Relaxed structures: Fm-3m Rh(100) on Fm-3m LiF(100)

1 cell of Rh(100) on 1 of LiF(100), with [01-1] along [011]; the film is strained by +4.5% and +4.5% in the plane and −4.0% along its normal. The learned potential PET-MAD placed the film on the substrate, for up to three pairs of terminations. DFT then relaxed up to 6 Å on each side of the interface, with the rest of the substrate held and the rest of the film rigid, and the same atoms of each slab alone.

The interface (F9Li9Rh7), relaxed in r2SCAN+rVV10:
25
Lattice="2.8046 0 0 0 2.8046 0 0 0 43.2" pbc="T T F"
F 1.407 1.402 7.08
Li 0.002 2.803 7.163
Li 1.407 1.404 9.096
F 0.003 2.804 9.107
Li 0 0 11.096
F 1.402 1.402 11.096
F 0 0 13.079
Li 1.402 1.402 13.079
Li 0 0 15.062
F 1.402 1.402 15.062
F 0 0 17.045
Li 1.402 1.402 17.045
Li 2.804 0 19.029
F 1.403 1.401 19.029
Li 1.4 1.399 21.016
F 0.001 2.803 21.022
F 1.403 1.4 23.008
Li 0.002 2.802 23.047
Rh 1.411 1.381 25.503
Rh 0.006 2.787 27.264
Rh 1.409 1.384 29.064
Rh 0.007 2.785 30.909
Rh 1.41 1.383 32.727
Rh 0.007 2.784 34.553
Rh 1.413 1.38 36.242

The strained slab of Fm-3m Rh(100) alone (Rh7), relaxed in r2SCAN+rVV10:
7
Lattice="2.8046 0 0 0 2.8046 0 0 0 24" pbc="T T F"
Rh 1.409 1.378 6.632
Rh 0.006 2.781 8.343
Rh 1.409 1.378 10.153
Rh 0.006 2.781 11.999
Rh 1.409 1.379 13.816
Rh 0.006 2.78 15.643
Rh 1.413 1.376 17.332
